Relaxed surfaces of TiTaC2 (P-3m1)

Miller indices refer to the conventional cell with roughly a = 3.1 Å, c = 15.2 Å. A slab's termination, or an adsorbate's site, needn't be the most stable one. Unless it was free, the lattice is the bulk crystal's, which may come from another functional.

A (10-14) slab (24 C, 12 Ta and 12 Ti atoms), relaxed in r2SCAN:
48
Lattice="3.1149 0 0 0 18.6579 0 0 0 21.6007" pbc="T T F"
C 0 6.196 7.4
C 0 9.364 7.392
C 0 3.048 7.487
C 0 12.49 7.465
C 0 15.553 7.534
C 0 18.611 7.547
Ti 1.557 1.45 7.642
Ta 1.557 4.597 7.598
Ta 1.557 7.793 7.568
Ta 1.557 10.975 7.588
Ti 1.557 14.048 7.633
Ti 1.557 17.071 7.657
C 1.557 4.632 9.642
C 1.557 7.803 9.62
C 1.557 10.947 9.648
C 1.557 1.469 9.692
Ta 0 6.231 9.743
Ta 0 9.374 9.721
Ti 0 12.511 9.739
C 1.557 13.999 9.7
Ti 0 15.532 9.737
C 1.557 17.061 9.724
Ti 0 18.571 9.746
Ta 0 3.028 9.765
Ta 1.557 7.83 11.836
Ta 1.557 1.484 11.88
Ta 1.557 4.627 11.857
C 0 9.388 11.909
Ti 1.557 10.945 11.855
C 0 12.454 11.877
Ti 1.557 13.983 11.864
C 0 15.516 11.901
Ti 1.557 17.004 11.861
C 0 3.054 11.981
C 0 6.225 11.958
C 0 18.569 11.952
Ti 0 12.445 13.944
Ta 0 3.065 14.033
Ta 0 6.261 14.002
Ti 0 9.408 13.959
Ti 0 15.467 13.968
Ta 0 18.54 14.012
C 1.557 7.81 14.113
C 1.557 10.905 14.054
C 1.557 13.962 14.066
C 1.557 17.026 14.135
C 1.557 1.493 14.209
C 1.557 4.661 14.2

A (10-14) slab with O added as an adsorbate (48 C, 1 O, 24 Ta and 24 Ti atoms), relaxed in r2SCAN with the first 48 atoms held:
97
Lattice="6.2298 0 0 0 18.6579 0 0 0 21.6007" pbc="T T F"
C 0 9.364 6.142
C 3.115 9.364 6.142
C 0 3.048 6.237
C 3.115 3.048 6.237
C 0 6.196 6.15
C 3.115 6.196 6.15
C 0 12.49 6.215
C 3.115 12.49 6.215
Ta 1.557 4.597 6.348
Ta 4.672 4.597 6.348
Ta 1.557 7.793 6.318
Ta 4.672 7.793 6.318
Ta 1.557 10.975 6.338
Ta 4.672 10.975 6.338
C 0 15.553 6.284
C 3.115 15.553 6.284
C 0 18.611 6.297
C 3.115 18.611 6.297
Ti 1.557 1.45 6.392
Ti 4.672 1.45 6.392
Ti 1.557 14.048 6.383
Ti 4.672 14.048 6.383
Ti 1.557 17.071 6.407
Ti 4.672 17.071 6.407
C 1.557 1.469 8.442
C 4.672 1.469 8.442
C 1.557 4.632 8.392
C 4.672 4.632 8.392
C 1.557 7.803 8.37
C 4.672 7.803 8.37
C 1.557 10.947 8.398
C 4.672 10.947 8.398
C 1.557 13.999 8.45
C 4.672 13.999 8.45
Ta 0 3.028 8.515
Ta 3.115 3.028 8.515
Ta 0 6.231 8.493
Ta 3.115 6.231 8.493
Ta 0 9.374 8.471
Ta 3.115 9.374 8.471
Ti 0 12.511 8.489
Ti 3.115 12.511 8.489
Ti 0 15.532 8.487
Ti 3.115 15.532 8.487
C 1.557 17.061 8.474
C 4.672 17.061 8.474
Ti 0 18.571 8.496
Ti 3.115 18.571 8.496
Ta 1.527 1.523 10.641
Ta 4.703 1.523 10.641
Ta 1.522 4.601 10.618
Ta 4.708 4.601 10.618
Ta 1.556 7.832 10.587
Ta 4.674 7.832 10.587
Ti 1.557 10.946 10.607
Ti 4.673 10.946 10.607
C 0 12.459 10.627
C 3.115 12.458 10.627
Ti 1.557 13.987 10.616
Ti 4.672 13.987 10.616
C 3.115 15.523 10.65
Ti 1.558 17.016 10.612
Ti 4.672 17.016 10.612
C 0 3.061 10.733
C 3.115 3.062 10.732
C 0 6.227 10.708
C 3.115 6.22 10.708
C 0 9.392 10.659
C 3.115 9.387 10.657
C 0 15.525 10.653
C 0 18.579 10.701
C 3.115 18.582 10.702
Ta 3.115 6.259 12.75
Ti 0 9.41 12.713
Ti 3.115 9.409 12.71
Ti 0 12.451 12.694
Ti 3.115 12.451 12.696
Ti 0 15.479 12.719
Ti 3.115 15.478 12.718
Ta 3.115 3.07 12.797
Ta 0 6.254 12.76
C 1.557 10.909 12.802
C 4.673 10.909 12.802
C 1.558 13.968 12.813
C 4.672 13.968 12.813
Ta 0 18.56 12.77
Ta 3.115 18.559 12.755
C 1.566 4.676 12.934
C 4.664 4.676 12.934
C 1.558 7.814 12.857
C 4.672 7.814 12.857
C 1.558 17.036 12.877
C 4.672 17.036 12.877
C 1.569 1.491 12.95
C 4.661 1.491 12.95
Ta 0 3.083 13.408
O 0 3.102 15.136

A (10-14) slab with O added as an adsorbate (48 C, 1 O, 24 Ta and 24 Ti atoms), relaxed in r2SCAN with the first 48 atoms held:
97
Lattice="6.2298 0 0 0 18.6579 0 0 0 21.6007" pbc="T T F"
C 0 9.364 6.142
C 3.115 9.364 6.142
C 0 3.048 6.237
C 3.115 3.048 6.237
C 0 6.196 6.15
C 3.115 6.196 6.15
C 0 12.49 6.215
C 3.115 12.49 6.215
Ta 1.557 4.597 6.348
Ta 4.672 4.597 6.348
Ta 1.557 7.793 6.318
Ta 4.672 7.793 6.318
Ta 1.557 10.975 6.338
Ta 4.672 10.975 6.338
C 0 15.553 6.284
C 3.115 15.553 6.284
C 0 18.611 6.297
C 3.115 18.611 6.297
Ti 1.557 1.45 6.392
Ti 4.672 1.45 6.392
Ti 1.557 14.048 6.383
Ti 4.672 14.048 6.383
Ti 1.557 17.071 6.407
Ti 4.672 17.071 6.407
C 1.557 1.469 8.442
C 4.672 1.469 8.442
C 1.557 4.632 8.392
C 4.672 4.632 8.392
C 1.557 7.803 8.37
C 4.672 7.803 8.37
C 1.557 10.947 8.398
C 4.672 10.947 8.398
C 1.557 13.999 8.45
C 4.672 13.999 8.45
Ta 0 3.028 8.515
Ta 3.115 3.028 8.515
Ta 0 6.231 8.493
Ta 3.115 6.231 8.493
Ta 0 9.374 8.471
Ta 3.115 9.374 8.471
Ti 0 12.511 8.489
Ti 3.115 12.511 8.489
Ti 0 15.532 8.487
Ti 3.115 15.532 8.487
C 1.557 17.061 8.474
C 4.672 17.061 8.474
Ti 0 18.571 8.496
Ti 3.115 18.571 8.496
Ta 1.557 1.482 10.626
Ta 4.673 1.484 10.626
Ta 1.557 4.634 10.599
Ta 4.672 4.635 10.598
Ta 1.559 7.832 10.584
Ta 4.676 7.829 10.58
Ti 1.558 10.941 10.604
Ti 4.684 10.94 10.589
C 0.006 12.451 10.627
C 3.11 12.453 10.623
Ti 1.53 13.984 10.622
Ti 4.678 13.984 10.628
C 3.108 15.522 10.648
Ti 1.556 17.01 10.609
Ti 4.682 17.014 10.603
C 0.001 3.056 10.727
C 3.115 3.056 10.726
C 0.002 6.227 10.704
C 3.116 6.227 10.704
C 0.004 9.39 10.656
C 3.119 9.387 10.655
C 0.004 15.524 10.652
C 0.002 18.571 10.697
C 3.117 18.574 10.699
Ta 0.002 6.257 12.749
Ta 3.117 6.257 12.749
Ti 0.009 9.398 12.709
Ti 3.121 9.397 12.704
Ti 3.169 12.409 12.668
Ti 6.223 12.42 12.733
C 4.597 13.966 12.745
Ti 3.168 15.506 12.69
Ta 0.004 3.072 12.777
Ta 3.119 3.07 12.776
C 1.559 10.897 12.804
C 4.69 10.9 12.812
Ti 6.212 15.492 12.76
Ta 0.006 18.555 12.763
Ta 3.115 18.556 12.76
C 1.562 4.662 12.948
C 1.563 7.807 12.859
C 4.678 7.808 12.864
C 1.62 13.961 12.925
C 1.559 17.038 12.894
C 4.685 17.032 12.884
C 1.563 1.499 12.955
C 4.678 1.498 12.966
C 4.677 4.662 12.954
O 0.712 13.956 13.952

A (10-14) slab (48 C, 24 Ta and 24 Ti atoms), relaxed in r2SCAN with the first 48 atoms held:
96
Lattice="6.2298 0 0 0 18.6579 0 0 0 21.6007" pbc="T T F"
C 0 9.364 6.142
C 3.115 9.364 6.142
C 0 3.048 6.237
C 3.115 3.048 6.237
C 0 6.196 6.15
C 3.115 6.196 6.15
C 0 12.49 6.215
C 3.115 12.49 6.215
Ta 1.557 4.597 6.348
Ta 4.672 4.597 6.348
Ta 1.557 7.793 6.318
Ta 4.672 7.793 6.318
Ta 1.557 10.975 6.338
Ta 4.672 10.975 6.338
C 0 15.553 6.284
C 3.115 15.553 6.284
C 0 18.611 6.297
C 3.115 18.611 6.297
Ti 1.557 1.45 6.392
Ti 4.672 1.45 6.392
Ti 1.557 14.048 6.383
Ti 4.672 14.048 6.383
Ti 1.557 17.071 6.407
Ti 4.672 17.071 6.407
C 1.557 1.469 8.442
C 4.672 1.469 8.442
C 1.557 4.632 8.392
C 4.672 4.632 8.392
C 1.557 7.803 8.37
C 4.672 7.803 8.37
C 1.557 10.947 8.398
C 4.672 10.947 8.398
C 1.557 13.999 8.45
C 4.672 13.999 8.45
Ta 0 3.028 8.515
Ta 3.115 3.028 8.515
Ta 0 6.231 8.493
Ta 3.115 6.231 8.493
Ta 0 9.374 8.471
Ta 3.115 9.374 8.471
Ti 0 12.511 8.489
Ti 3.115 12.511 8.489
Ti 0 15.532 8.487
Ti 3.115 15.532 8.487
C 1.557 17.061 8.474
C 4.672 17.061 8.474
Ti 0 18.571 8.496
Ti 3.115 18.571 8.496
Ta 1.557 1.484 10.627
Ta 4.672 1.484 10.627
Ta 1.557 4.633 10.601
Ta 4.672 4.633 10.601
Ta 1.557 7.832 10.582
Ta 4.672 7.832 10.582
Ti 1.557 10.946 10.604
Ti 4.672 10.946 10.604
C 0 12.457 10.626
C 3.115 12.457 10.626
Ti 1.557 13.984 10.615
Ti 4.672 13.984 10.615
Ti 1.557 17.006 10.61
Ti 4.672 17.006 10.61
C 0 3.055 10.728
C 3.115 3.055 10.727
C 0 6.227 10.705
C 3.115 6.227 10.705
C 0 9.391 10.656
C 3.115 9.391 10.656
C 0 15.518 10.651
C 3.115 15.518 10.652
C 0 18.57 10.7
C 3.115 18.57 10.7
Ta 0 6.261 12.749
Ta 3.115 6.262 12.749
Ti 0 9.409 12.708
Ti 3.115 9.41 12.708
Ti 0 12.446 12.694
Ti 3.115 12.446 12.694
Ti 0 15.471 12.718
Ti 3.115 15.47 12.718
Ta 0 3.068 12.779
Ta 3.115 3.068 12.779
C 1.557 10.906 12.805
C 4.672 10.906 12.805
C 1.557 13.963 12.817
C 4.672 13.963 12.817
Ta 0 18.544 12.762
Ta 3.115 18.543 12.762
C 1.557 7.811 12.863
C 4.672 7.811 12.863
C 1.557 17.027 12.885
C 4.672 17.027 12.885
C 1.557 1.495 12.959
C 4.672 1.495 12.959
C 1.557 4.662 12.95
C 4.672 4.662 12.95
